Relaxed structures from a DFT study of the aqueous cleavage of the Si-O bond of Si(OH)2(O⁻)-OSiH3 (a cluster model of SiO2 in an alkali) by F⁻; 3 further explicit waters

They can include metastable forms and fragments. Learned potentials proposed many of the starting structures.

The reactants' complex (1 F, 11 H, 7 O and 2 Si atoms, charge -2, singlet), relaxed in B3LYP-D4 in a continuum of water:
21
pbc="F F F"
O -0.083 -0.818 0.595
Si 0.896 0.314 0.06
O 0.384 1.852 0.444
O 1.155 0.25 -1.573
O 2.412 0.24 0.716
Si 3.258 -0.627 1.821
F -1.136 0.4 -2.776
O -1.449 -1.924 -1.493
O -2.504 -0.005 1.21
O -2.112 1.878 -0.844
H -0.491 2.056 0.04
H 0.313 0.307 -2.11
H 4.627 -0.063 1.897
H 2.624 -0.544 3.161
H 3.344 -2.055 1.423
H -1.425 -1.119 -2.064
H -0.939 -1.619 -0.696
H -3.09 -0.734 0.964
H -1.57 -0.343 1.013
H -2.416 1.226 -0.174
H -1.798 1.327 -1.614

The products' complex (1 F, 11 H, 7 O and 2 Si atoms, charge -2, singlet), relaxed in B3LYP-D4 in a continuum of water:
21
pbc="F F F"
O -1.032 2.115 -0.295
Si 0.535 2.192 -0.103
O 1.405 1.798 -1.458
O 1.122 1.356 1.186
O 0.442 -1.143 0.872
Si 0.984 -2.419 1.688
F 1.043 3.715 0.186
O -2.009 -0.009 1.148
O -1.826 0.574 -2.29
O 0.567 -0.831 -1.771
H 1.247 0.859 -1.721
H 0.901 0.369 1.145
H 2.116 -2.086 2.61
H 1.49 -3.508 0.793
H -0.069 -3.052 2.546
H -1.75 0.817 0.666
H -1.17 -0.536 1.104
H -1.561 1.193 -1.539
H -2.621 0.123 -1.97
H 0.518 -1.02 -0.788
H -0.33 -0.508 -2.009

An intermediate (1 F, 11 H, 7 O and 2 Si atoms, charge -2, singlet), relaxed in B3LYP-D4 in a continuum of water:
21
pbc="F F F"
O 0.814 -0.257 0.321
Si 0.177 1.121 -0.266
O 0.913 1.914 -1.578
O -1.144 1.831 0.544
O -0.943 0.374 -1.417
Si -2.345 -0.408 -1.219
F 1.241 2.152 0.806
O 0.733 -2.409 -1.12
O 3.178 -0.223 1.377
O -0.401 -1.315 2.385
H 1.619 2.496 -1.264
H -0.843 2.373 1.286
H -3.521 0.511 -1.24
H -2.421 -1.177 0.056
H -2.536 -1.377 -2.334
H 0.391 -2.158 -1.989
H 0.74 -1.539 -0.586
H 3.345 0.698 1.62
H 2.245 -0.201 0.963
H -1.294 -1.515 2.07
H 0.052 -0.89 1.585

A reactant or product on its own (5 H, 4 O and 2 Si atoms, charge -1, singlet), relaxed in B3LYP-D4 in a continuum of water:
11
pbc="F F F"
O 0.897 0.891 -1.695
Si 0.567 0.892 -0.163
O -0.487 2.078 0.37
O 1.96 1.037 0.749
O -0.204 -0.472 0.395
Si -0.911 -1.812 -0.233
H -0.258 2.983 0.115
H 1.84 1.101 1.708
H -2.08 -1.452 -1.077
H 0.048 -2.587 -1.061
H -1.371 -2.659 0.893

A reactant or product on its own (1 F, 2 H, 3 O and 1 Si atoms, charge -1, singlet), relaxed in B3LYP-D4 in a continuum of water:
7
pbc="F F F"
O 1.093 1.328 -0.362
Si 0.015 0.246 -0.039
O -0.194 -0.998 -1.116
O 0.176 -0.608 1.374
F -1.485 0.918 0.076
H -0.162 -0.761 -2.054
H 0.557 -0.124 2.121
